Relaxed surfaces of CuAsS (Pnma)

Miller indices refer to the conventional cell with roughly a = 11.3 Å, b = 3.8 Å, c = 5.4 Å. A slab's termination, or an adsorbate's site, needn't be the most stable one. Unless it was free, the lattice is the bulk crystal's, which may come from another functional.

A (013) slab (28 As, 28 Cu and 28 S atoms), relaxed in r2SCAN+rVV10:
84
Lattice="11.2976 0 0 0 12.4726 0 0 0 24.7247" pbc="T T F"
As 5.108 0.519 7.13
S 2.854 0.566 7.08
As 0.54 6.756 7.13
S 2.794 6.802 7.08
S 7.426 4.119 7.727
As 11.265 4.429 7.652
S 9.52 10.356 7.727
As 5.681 10.665 7.652
Cu 3.456 5.026 8.183
Cu 2.193 11.262 8.183
Cu 7.779 6.05 8.563
Cu 9.168 12.286 8.563
As 5.411 3.936 8.791
As 0.238 10.172 8.791
S 1.731 3.8 8.894
S 3.918 10.036 8.894
Cu 2.071 1.51 9.005
Cu 9.336 3.983 9.001
Cu 3.578 7.746 9.005
Cu 7.61 10.22 9.001
As 5.662 1.516 9.384
As 11.284 7.752 9.384
S 9.4 1.68 9.574
S 7.546 7.916 9.574
As 0.17 1.034 10.346
As 5.479 7.27 10.346
S 3.751 1.129 10.495
S 1.898 7.365 10.495
Cu 7.563 0.896 10.692
Cu 2.017 5.106 10.72
Cu 9.383 7.132 10.692
Cu 3.631 11.343 10.72
As 5.857 4.894 11.032
As 11.089 11.13 11.032
S 9.461 4.885 11.101
S 7.486 11.121 11.101
S 3.818 4.569 12.006
S 1.83 10.805 12.006
As 0.162 4.484 12.08
As 5.487 10.721 12.08
Cu 7.688 4.201 12.338
Cu 9.259 10.437 12.338
Cu 3.61 2.353 12.387
Cu 2.039 8.589 12.387
As 11.136 2.07 12.645
As 5.811 8.306 12.645
S 7.479 1.985 12.718
S 9.467 8.221 12.718
S 1.837 1.669 13.624
S 3.812 7.905 13.624
As 5.44 1.66 13.693
As 0.208 7.896 13.693
Cu 9.28 1.447 14.004
Cu 3.735 5.658 14.033
Cu 7.666 7.684 14.004
Cu 1.914 11.894 14.033
S 7.547 5.425 14.229
S 9.399 11.661 14.229
As 11.127 5.52 14.379
As 5.819 11.756 14.379
S 1.897 4.874 15.151
S 3.751 11.11 15.151
As 5.635 5.038 15.34
As 0.013 11.274 15.34
Cu 1.961 2.57 15.724
Cu 9.227 5.044 15.719
Cu 3.687 8.807 15.724
Cu 7.72 11.28 15.719
S 9.567 2.754 15.831
S 7.379 8.99 15.831
As 5.886 2.618 15.934
As 11.06 8.854 15.934
Cu 3.519 0.504 16.162
Cu 2.13 6.741 16.162
Cu 7.842 1.528 16.542
Cu 9.105 7.764 16.542
S 3.872 2.435 16.997
S 1.777 8.671 16.997
As 0.032 2.125 17.073
As 5.616 8.361 17.073
As 6.189 6.035 17.594
S 8.443 5.988 17.644
S 8.503 12.224 17.644
As 10.757 12.271 17.594

A (201) slab (24 As, 24 Cu and 24 S atoms), relaxed in r2SCAN+rVV10:
72
Lattice="7.5 0 0 0 15.6092 0 0 0 25.1742" pbc="T T F"
As 2.183 9.812 7.223
As 7.252 9.858 7.21
Cu 2.809 12.046 7.64
Cu 6.597 12.084 7.638
As 2.83 3.041 7.817
As 6.559 3.042 7.884
S 4.695 13.136 8.052
S 0.956 13.244 8.171
Cu 4.697 15.339 8.352
Cu 0.947 15.405 8.496
S 2.84 0.881 8.592
S 6.553 0.877 8.637
S 0.954 5.984 8.555
S 4.689 6.023 8.598
As 0.975 3.882 9.288
As 4.665 3.907 9.302
S 2.71 9.152 9.335
S 6.686 9.183 9.3
Cu 6.59 6.9 9.432
Cu 2.802 6.874 9.502
Cu 4.698 9.867 10.132
As 4.698 12.266 10.179
As 0.947 12.284 10.253
Cu 0.944 9.906 10.554
Cu 2.822 0.42 10.829
Cu 6.57 0.429 10.875
As 2.828 13.671 11.143
As 6.568 13.672 11.15
Cu 1.017 3.53 11.639
Cu 4.622 3.527 11.648
As 6.579 6.665 11.799
S 0.96 1.274 11.862
S 4.682 1.271 11.867
As 2.814 6.609 11.866
S 6.571 4.472 12.376
S 4.7 9.635 12.45
S 2.819 4.481 12.669
S 0.948 9.644 12.743
As 0.94 7.451 13.321
As 4.704 7.507 13.253
S 2.837 12.845 13.253
S 6.559 12.842 13.257
Cu 2.897 10.589 13.471
Cu 6.502 10.586 13.48
As 0.951 0.444 13.969
As 4.691 0.445 13.977
Cu 0.948 13.687 14.244
Cu 4.697 13.696 14.29
Cu 6.575 4.21 14.565
As 6.571 1.832 14.866
As 2.821 1.85 14.94
Cu 2.82 4.25 14.987
Cu 4.717 7.242 15.617
Cu 0.929 7.216 15.687
S 0.832 4.933 15.819
S 4.809 4.964 15.784
As 2.853 10.209 15.817
As 6.544 10.234 15.831
S 2.829 8.093 16.521
S 0.966 13.24 16.482
S 4.679 13.235 16.527
S 6.565 8.132 16.565
Cu 6.572 14.32 16.623
Cu 2.822 14.386 16.767
S 6.562 0.872 16.948
S 2.824 0.98 17.067
As 0.959 11.074 17.235
As 4.688 11.075 17.302
Cu 0.922 2.032 17.481
Cu 4.709 2.07 17.48
As 0.267 4.258 17.909
As 5.336 4.304 17.897

A (512) slab (28 As, 28 Cu and 28 S atoms), relaxed in r2SCAN+rVV10:
84
Lattice="9.2333 0 0 -3.2361 15.7237 0 0 0 25.3368" pbc="T T F"
S -0.041 1.357 7.351
S 6.166 4.302 7.644
As 0.463 6.526 7.833
As 3.447 14.531 7.781
Cu 7.325 2.408 7.855
As 2.85 6.538 7.968
As 5.868 14.918 7.992
Cu 3.988 4.464 8.102
S 6.549 8.864 8.232
S 5.922 0.79 8.596
S 3.251 11.04 8.713
Cu -0.659 8.365 8.771
Cu 0.52 2.686 9.13
Cu 5.295 10.393 9.071
Cu 3.831 0.878 9.228
S 2.834 2.861 9.161
As 0.33 12.892 9.185
As -0.167 4.911 9.526
As 6.6 5.34 9.575
As 2.793 13.021 9.68
Cu 5.723 7.587 9.847
S 3.453 7.345 10.008
Cu 2.661 9.468 10.236
S -0.351 14.849 10.156
Cu -2.635 14.926 10.286
S 0.392 9.355 10.44
Cu 6.779 1.263 10.649
S -0.168 1.266 10.787
As 6.483 11.343 10.865
As 5.977 3.432 11.096
As 3.471 3.803 11.135
As -0.23 11.43 11.165
S 0.341 5.805 11.594
Cu 2.59 5.97 11.574
S 5.863 13.368 11.708
Cu 3.612 13.387 11.868
Cu -0.442 7.902 11.964
S 6.501 7.917 12.004
Cu 0.547 15.402 12.173
S 2.824 15.486 12.22
As 3.41 9.872 12.473
As 2.91 1.851 12.597
As 0.421 2.214 12.74
As 5.918 9.916 12.863
S 6.504 4.302 13.116
Cu -0.452 4.386 13.164
S 2.827 11.871 13.333
Cu 0.537 11.886 13.373
Cu 5.717 6.401 13.468
S 3.465 6.42 13.629
S -0.246 13.983 13.743
Cu -2.495 13.818 13.763
As 9.094 0.261 14.202
As 6.588 0.633 14.24
As 0.325 8.358 14.172
As 2.845 8.445 14.472
S 3.499 2.798 14.55
Cu 5.786 2.802 14.688
S -0.297 10.433 14.897
Cu 2.73 4.862 15.051
Cu 6.667 10.321 15.101
S 0.446 4.94 15.18
S 5.875 12.443 15.329
Cu 3.606 12.201 15.49
As 6.535 6.767 15.657
As 2.728 14.449 15.762
As 0.262 14.877 15.811
Cu -0.5 3.187 16.109
S 0.497 1.203 16.176
Cu 2.811 1.378 16.207
As -0.235 6.896 16.152
Cu 4.034 9.395 16.266
S 6.077 8.748 16.624
Cu 0.754 11.423 16.566
S 6.642 3.274 16.74
S 2.779 10.925 17.105
Cu 5.34 15.324 17.235
As 3.46 4.87 17.345
As 6.479 13.25 17.369
Cu 5.24 1.657 17.481
As -0.368 13.262 17.504
As 5.881 5.258 17.556
S 3.162 15.487 17.693
S 3.373 2.708 17.986

A (100) slab (4 As, 4 Cu and 4 S atoms), relaxed in r2SCAN+rVV10:
12
Lattice="3.75 0 0 0 5.3854 0 0 0 23.7254" pbc="T T F"
S 0.938 0.993 7.066
Cu 2.813 5.273 7.482
As 2.813 3.43 8.888
As 0.938 1.793 9.172
S 2.813 4.383 10.94
Cu 0.938 0.29 11.014
Cu 2.813 2.982 12.711
S 0.938 1.69 12.785
As 2.813 4.486 14.554
As 0.938 0.737 14.837
Cu 0.938 2.58 16.244
S 2.813 3.685 16.659

A (011) slab (16 As, 16 Cu and 16 S atoms), relaxed in r2SCAN+rVV10:
48
Lattice="6.5624 0 0 0 11.2976 0 0 0 24.4988" pbc="T T F"
As 4.504 5.844 7.051
As 1.222 11.102 7.051
S 1.336 7.548 7.372
S 4.618 9.398 7.372
Cu 4.235 1.966 7.713
Cu 0.953 3.683 7.713
S 2.061 1.789 7.842
S 5.342 3.86 7.842
As 5.541 0.044 7.942
As 2.259 5.605 7.942
Cu 5.751 7.575 8.128
Cu 2.47 9.371 8.128
Cu 2.043 1.986 10.105
Cu 5.324 3.663 10.105
As 2.422 5.83 10.427
S 5.768 7.529 10.43
S 2.486 9.417 10.43
As 5.703 11.117 10.427
As 3.293 0.156 11.007
S 6.478 1.894 10.954
S 3.197 3.755 10.954
As 0.012 5.493 11.007
Cu 3.665 7.664 11.276
Cu 0.384 9.283 11.276
Cu 6.446 2.015 13.222
Cu 3.164 3.634 13.222
As 0.255 5.804 13.492
S 3.633 7.542 13.545
S 0.352 9.404 13.545
As 3.536 11.142 13.492
As 1.127 0.181 14.072
S 4.343 1.88 14.069
S 1.062 3.768 14.069
As 4.408 5.468 14.072
Cu 1.506 7.635 14.393
Cu 4.787 9.312 14.393
Cu 4.36 1.926 16.371
Cu 1.079 3.723 16.371
As 4.57 5.693 16.557
As 1.289 11.254 16.557
S 1.488 7.438 16.657
S 4.769 9.508 16.657
Cu 5.876 7.614 16.786
Cu 2.595 9.332 16.786
S 2.212 1.899 17.127
S 5.493 3.75 17.127
As 5.607 0.195 17.448
As 2.326 5.453 17.448

A (411) slab (20 As, 20 Cu and 20 S atoms), relaxed in r2SCAN+rVV10:
60
Lattice="6.5624 0 0 2.0092 16.7082 0 0 0 24.4866" pbc="T T F"
S 6.082 16.598 7.188
S 1.52 7.873 7.456
As 2.183 5.776 7.899
As 2.527 14.519 8.004
Cu 6.01 0.01 8.145
As 6.504 4.76 8.168
As 7.258 13.035 8.219
Cu 6.122 8.316 8.362
S 4.622 9.931 8.529
Cu 3.225 1.218 8.651
S 1.026 1.37 8.905
Cu 6.168 15.094 8.906
Cu 2.479 9.245 9.024
S 5.53 6.405 9.387
S 4.101 14.368 9.63
As 7.775 11.194 9.746
Cu 3.412 5.88 9.967
As 6.781 3.161 10.07
As 4.376 2.404 10.28
Cu 2.932 16.241 10.32
As 5.339 10.922 10.388
S 2.326 7.7 10.729
S 7.332 15.681 10.989
Cu 6.765 7.025 11.185
Cu 4.042 12.755 11.197
S 3.494 4.169 11.425
S 1.93 12.133 11.71
As 5.554 8.917 11.893
Cu 1.4 3.613 12.074
As 4.577 0.743 12.162
As 2.119 0.094 12.325
Cu 7.305 13.933 12.412
As 3.151 8.629 12.594
S 6.776 5.412 12.776
S 5.211 13.376 13.061
Cu 4.663 4.791 13.289
Cu 1.94 10.52 13.301
S 1.374 1.865 13.498
S 6.379 9.846 13.758
As 3.366 6.623 14.099
Cu 5.774 1.304 14.167
As 4.33 15.141 14.207
As 1.925 14.384 14.416
Cu 5.293 11.665 14.52
As 0.93 6.351 14.74
S 4.604 3.177 14.857
S 3.175 11.14 15.1
Cu 6.226 8.3 15.462
Cu 2.537 2.452 15.581
S 7.679 16.175 15.582
Cu 5.481 16.328 15.836
S 4.083 7.614 15.957
Cu 2.583 9.23 16.125
Cu 0.687 0.827 16.342
As 1.447 4.51 16.268
As 2.202 12.785 16.319
As 6.178 3.027 16.482
As 6.523 11.769 16.588
S 7.186 9.672 17.031
S 2.624 0.948 17.299

A (321) slab (28 As, 28 Cu and 28 S atoms), relaxed in r2SCAN+rVV10:
84
Lattice="11.405 0 0 -3.853 12.4842 0 0 0 24.3735" pbc="T T F"
S 3.707 1.33 7.091
As 5.632 2.568 7.092
As 4.523 9.409 7.163
S 6.799 10.722 7.247
As -0.804 3.109 7.351
S 1.949 5.069 7.533
As 8.272 9.055 7.49
S 5.145 7.352 7.604
Cu 7.345 1.32 8.086
Cu 0.225 11.888 8.099
Cu 0.508 6.521 8.19
Cu 9.714 4.952 8.366
S 9.451 1.555 8.649
As -1.194 10.119 8.612
S 2.416 11.928 8.597
Cu 3.756 5.876 8.71
As 1.152 3.36 8.779
Cu 6.902 7.792 8.987
Cu 6.808 12.127 9.004
Cu 2.656 1.491 9.083
As 5.129 3.917 9.077
S -0.11 8.21 9.347
As 3.359 9.964 9.279
S 8.114 5.972 9.409
S 1.101 0.253 10.207
As 7.241 4.129 10.407
Cu -1.297 6.562 10.411
As 5.392 10.824 10.414
Cu 5.627 0.479 10.53
S 4.294 2.326 10.472
Cu 1.848 8.575 10.51
Cu 8.786 2.327 10.681
As 0.176 4.718 10.699
S 3.143 6.735 10.743
S 6.339 8.831 10.909
As -1.902 10.741 10.901
As 0.312 11.533 11.743
S 7.418 0.972 11.914
S -0.85 3.088 11.918
Cu 4.98 7.334 11.933
As 2.274 5.097 12.046
Cu 0.476 1.263 12.163
Cu 8.156 9.286 12.211
As 6.357 5.452 12.327
Cu 3.651 3.214 12.441
S -1.923 7.461 12.455
S 1.213 9.577 12.459
As 4.466 11.5 12.631
S 2.292 1.718 13.464
As 6.681 12.293 13.472
S 5.488 3.814 13.631
As 8.455 5.831 13.675
Cu -0.155 8.221 13.692
Cu 3.004 10.07 13.843
Cu 6.783 1.974 13.863
S 4.337 8.223 13.902
Cu 9.929 3.987 13.963
As 1.391 6.42 13.967
As -0.613 12.209 13.959
S 7.53 10.296 14.166
S 8.741 2.339 15.026
S 0.517 4.577 14.965
As 5.272 0.585 15.095
As 3.502 6.632 15.297
Cu 5.975 9.058 15.29
Cu 1.729 2.756 15.386
Cu -2.03 10.906 15.369
As 7.479 7.189 15.595
Cu 4.876 4.673 15.664
S -0.819 8.994 15.724
As 9.825 0.43 15.762
S 2.363 11.105 15.777
Cu -1.083 5.597 16.007
Cu 8.123 4.028 16.184
Cu 1.286 9.229 16.288
Cu 4.553 11.145 16.274
S 3.486 3.196 16.77
S 6.682 5.48 16.84
As 0.359 1.494 16.884
As -1.969 7.44 17.022
S -2.021 12.311 17.126
As 4.108 1.14 17.21
As 3 7.981 17.282
S 4.925 9.219 17.282

A (021) slab (24 As, 24 Cu and 24 S atoms), relaxed in r2SCAN+rVV10:
72
Lattice="11.2976 0 0 0 11.405 0 0 0 24.5273" pbc="T T F"
As 5.863 11.069 7.021
S 9.693 11.067 7.228
As 0.182 9.785 7.521
S 4.011 9.877 7.486
As 11.127 2.811 7.815
Cu 2.186 11.09 7.754
S 7.513 2.642 8.136
Cu 7.822 10.227 8.098
As 5.573 1.593 8.448
S 1.753 1.734 8.38
Cu 9.352 1.392 8.641
Cu 3.628 2.87 8.613
As 5.831 5.949 8.722
S 9.412 5.736 8.951
As 0.062 4.723 9.34
S 3.839 4.947 9.276
Cu 7.582 4.486 9.456
Cu 1.962 6.088 9.48
Cu 3.769 9.488 9.684
As 11.153 9.043 9.805
S 7.592 8.895 9.857
As 5.537 7.922 10.11
S 1.951 8.176 10.139
Cu 9.377 7.538 10.308
Cu 1.996 1.239 10.585
S 9.426 0.722 10.829
As 5.838 0.764 10.797
As 0.167 11.175 11.118
S 3.77 11.278 11.092
Cu 7.666 10.713 11.232
Cu 3.657 4.362 11.463
S 7.482 3.866 11.664
As 11.109 3.921 11.683
As 5.466 2.901 12.017
S 1.878 3.028 12
Cu 9.261 2.536 12.22
Cu 2.036 7.482 12.308
S 9.419 6.99 12.528
As 5.831 7.117 12.511
As 0.188 6.097 12.844
S 3.816 6.152 12.863
Cu 7.641 5.657 13.064
Cu 3.631 10.71 13.295
S 7.528 10.145 13.435
As 11.131 10.248 13.41
S 1.871 9.296 13.699
As 5.46 9.254 13.73
Cu 9.301 8.779 13.942
Cu 1.921 2.48 14.22
S 9.347 1.842 14.389
As 5.76 2.096 14.418
As 0.144 0.975 14.722
S 3.706 1.124 14.67
Cu 7.529 0.53 14.843
Cu 9.336 3.93 15.048
Cu 3.715 5.532 15.072
As 11.236 5.295 15.188
S 7.458 5.071 15.252
S 1.885 4.282 15.577
As 5.467 4.069 15.805
Cu 7.669 7.148 15.914
Cu 1.946 8.626 15.886
S 9.545 8.284 16.147
As 5.725 8.425 16.079
S 3.785 7.376 16.391
Cu 3.475 11.196 16.43
As 0.171 7.207 16.712
Cu 9.112 10.333 16.774
S 7.287 0.141 17.042
As 11.116 0.233 17.006
S 1.604 10.356 17.299
As 5.434 10.354 17.506

A (501) slab (20 As, 20 Cu and 20 S atoms), relaxed in r2SCAN+rVV10:
60
Lattice="3.75 0 0 0 29.2011 0 0 0 24.6194" pbc="T T F"
S 0.938 0.157 6.899
As 2.813 26.367 7.47
Cu 2.813 1.014 7.665
As 0.938 11.481 7.79
Cu 2.813 15.178 7.983
S 0.938 16.336 7.998
S 2.813 8.508 8.508
As 2.813 12.89 8.463
As 0.938 27.727 8.453
S 2.813 24.712 9.044
S 0.938 5.328 9.05
Cu 0.938 9.453 9.084
Cu 0.938 23.618 9.304
Cu 2.813 6.531 9.487
As 2.813 2.274 9.611
Cu 2.813 20.293 9.919
S 0.938 21.497 9.9
As 0.938 16.436 10.235
As 0.938 3.678 10.527
As 2.813 18.07 10.547
S 2.813 13.237 10.749
Cu 0.938 28.491 10.723
S 2.813 0.543 11.091
S 0.938 10.106 11.294
Cu 0.938 14.325 11.341
Cu 2.813 25.272 11.258
As 2.813 7.068 11.826
Cu 2.813 11.25 11.807
S 0.938 26.495 11.812
As 0.938 21.516 12.196
As 2.813 23.178 12.423
Cu 0.938 4.243 12.813
As 0.938 8.425 12.794
S 2.813 18.199 12.808
Cu 2.813 1.168 13.279
S 2.813 5.387 13.325
Cu 0.938 19.423 13.362
S 0.938 14.95 13.528
S 0.938 2.257 13.87
Cu 2.813 16.203 13.897
As 2.813 11.815 14.092
As 0.938 26.624 14.073
As 2.813 28.259 14.385
S 2.813 23.197 14.72
Cu 0.938 24.401 14.7
As 0.938 13.219 15.008
Cu 0.938 8.962 15.132
Cu 2.813 21.076 15.315
Cu 2.813 6.041 15.536
S 2.813 10.165 15.569
S 0.938 19.982 15.576
S 0.938 6.985 16.112
As 0.938 2.604 16.156
As 2.813 16.968 16.166
Cu 0.938 0.315 16.636
S 2.813 28.359 16.622
As 2.813 4.012 16.83
Cu 0.938 14.48 16.955
As 0.938 18.328 17.15
S 2.813 15.336 17.72

A (312) slab (24 As, 24 Cu and 24 S atoms), relaxed in r2SCAN+rVV10:
72
Lattice="9.2333 0 0 -0.095 13.0649 0 0 0 24.1216" pbc="T T F"
S 0.352 12.051 7.012
As 3.48 3.154 7.112
S 6.384 1.215 7.208
As 3.493 9.685 7.216
As 5.877 9.751 7.295
As 5.891 3.374 7.371
S 3.024 5.342 7.396
Cu 8.454 0.665 7.537
S 9.169 7.58 7.512
Cu 2.366 11.695 7.689
Cu 6.996 7.756 7.958
Cu 0.953 5.663 8.082
Cu 8.753 11.211 8.887
As 0.4 2.06 9.014
Cu 5.648 13.023 8.964
S 6.493 10.934 9.138
S 3.394 13.061 9.088
As 0.415 8.962 9.193
S 9.026 4.25 9.336
As 2.889 8.526 9.253
As 2.887 2.188 9.354
Cu 6.749 4.279 9.414
Cu 3.654 6.275 9.355
S 5.934 6.428 9.381
As 6.593 0.97 10.927
S 0.269 12.026 10.935
Cu 2.54 11.955 10.861
S 3.391 9.862 11.049
Cu 5.651 9.982 11.004
As 9.044 7.447 11.123
As 6.553 7.782 11.106
S 5.982 3.126 11.21
Cu 0.628 5.223 11.213
S 2.914 5.254 11.243
As 9.08 1.133 11.27
Cu 3.719 3.134 11.37
Cu 8.75 10.912 12.751
S 0.322 8.792 12.878
Cu 2.609 8.823 12.909
S 6.488 10.92 12.912
As 3.39 12.913 12.851
As 5.916 6.264 13.016
As 3.426 6.599 12.999
Cu 6.818 4.063 13.118
S 9.079 4.184 13.073
As 5.971 0.011 13.195
S 2.967 2.02 13.186
Cu 0.696 2.091 13.261
S 6.536 7.618 14.741
Cu 5.72 9.767 14.708
Cu 8.816 7.771 14.767
S 3.443 9.796 14.786
As 0.349 11.858 14.768
As 2.821 5.084 14.928
As 0.347 5.52 14.868
S 9.075 0.985 15.034
S 5.976 3.112 14.983
As 2.836 11.986 15.108
Cu 6.821 1.022 15.158
Cu 3.717 2.835 15.235
Cu 2.283 8.383 16.04
Cu 5.474 6.29 16.164
Cu 0.871 2.351 16.433
Cu 4.111 0.316 16.585
S 3.3 6.466 16.61
S 0.212 8.704 16.726
As 6.593 4.295 16.827
As 6.579 10.672 16.75
As 8.976 4.361 16.906
S 6.085 12.831 16.914
As 8.989 10.892 17.01
S 2.885 1.995 17.11

A (301) slab (16 As, 16 Cu and 16 S atoms), relaxed in r2SCAN+rVV10:
48
Lattice="3.75 0 0 0 19.7144 0 0 0 24.5904" pbc="T T F"
As 2.813 0.745 6.974
As 0.938 10.271 7.044
S 0.938 3.821 7.132
S 2.813 7.091 7.19
Cu 2.813 4.948 7.721
Cu 0.938 7.995 7.904
Cu 2.813 13.892 7.947
As 2.813 11.545 7.97
Cu 0.938 17.317 8.095
S 2.813 18.47 8.136
As 0.938 1.87 8.229
S 0.938 15.093 8.208
As 2.813 5.036 10.117
S 0.938 8.179 10.207
S 2.813 11.369 10.288
Cu 2.813 18.484 10.416
As 0.938 14.65 10.464
Cu 0.938 1.97 10.597
Cu 2.813 9.213 10.918
Cu 0.938 12.348 11.052
As 2.813 16.206 11.108
S 2.813 3.071 11.279
As 0.938 6.216 11.309
S 0.938 19.508 11.252
As 2.813 9.377 13.282
S 0.938 12.522 13.311
S 2.813 15.799 13.339
Cu 2.813 3.245 13.538
As 0.938 19.101 13.482
Cu 0.938 6.38 13.673
Cu 2.813 13.623 13.993
As 2.813 0.943 14.127
Cu 0.938 16.823 14.174
S 0.938 4.224 14.302
S 2.813 7.414 14.384
As 0.938 10.557 14.473
S 2.813 0.5 16.383
As 2.813 13.723 16.362
S 0.938 16.838 16.454
Cu 2.813 17.99 16.496
Cu 0.938 1.701 16.643
As 0.938 4.048 16.621
Cu 2.813 7.598 16.686
Cu 0.938 10.645 16.87
S 0.938 8.502 17.401
As 2.813 5.322 17.546
S 2.813 11.772 17.459
As 0.938 14.848 17.616

A (412) slab (24 As, 24 Cu and 24 S atoms), relaxed in r2SCAN+rVV10:
72
Lattice="9.2333 0 0 2.951 14.2891 0 0 0 24.5067" pbc="T T F"
S 6.587 0.98 6.977
As 3.863 13.234 7.464
S 3.19 3.091 7.6
As 9.581 5.077 7.736
Cu 8.544 0.64 7.77
Cu 5.242 2.444 7.8
As 2.759 5.212 8.049
S 9.135 7.22 8.241
As 9.551 11.723 8.6
S 6.033 9.42 8.681
S 5.739 13.649 8.681
Cu 9.116 14.045 8.743
Cu 7.071 7.467 8.971
As 2.744 11.605 8.959
Cu 2.608 1.541 9.13
Cu 3.88 9.554 9.184
S 9.563 1.745 9.372
As 6.484 3.712 9.389
As 8.955 3.863 9.844
S 5.877 5.85 9.916
Cu 3.621 5.872 10.194
Cu 9.759 7.956 10.286
S 2.818 7.999 10.368
As 9.026 10.223 10.456
As 6.528 10.58 10.519
Cu 5.494 12.745 10.735
S 6.41 0.322 10.885
Cu 8.679 0.364 10.958
S 3.249 12.565 10.974
As 3.467 2.36 11.177
As 5.948 2.469 11.502
S 2.858 4.463 11.774
Cu 9.829 4.566 11.946
Cu 6.752 6.624 11.869
S 9.023 6.665 12.002
As 5.882 8.803 12.203
As 3.352 9.062 12.303
S 9.443 11.199 12.505
Cu 2.481 11.241 12.638
Cu 8.638 13.299 12.561
S 6.375 13.402 12.732
As 0.334 1.107 13.005
As 2.815 1.216 13.33
Cu 6.837 3.211 13.548
S 5.984 5.3 13.532
S 9.105 3.253 13.622
Cu 3.739 5.12 13.772
As 2.705 7.285 13.988
As 9.441 7.642 14.051
S 6.415 9.866 14.138
Cu 8.707 9.908 14.221
Cu 5.612 11.993 14.313
S 3.356 12.015 14.591
As 9.511 14.001 14.663
S 5.953 1.83 15.135
As 11.982 14.152 15.117
Cu 5.354 8.311 15.322
Cu 3.674 2.035 15.377
As 6.489 6.26 15.547
Cu 2.162 10.398 15.535
Cu 9.351 3.82 15.763
S 3.494 4.215 15.826
S 3.2 8.444 15.826
As 8.916 6.142 15.907
S 9.332 10.645 16.265
As 6.474 12.653 16.458
Cu 1.04 1.131 16.707
Cu 6.971 2.935 16.737
As 8.885 12.788 16.771
S 3.092 0.485 16.906
As 5.37 4.631 17.043
S 8.928 2.595 17.529
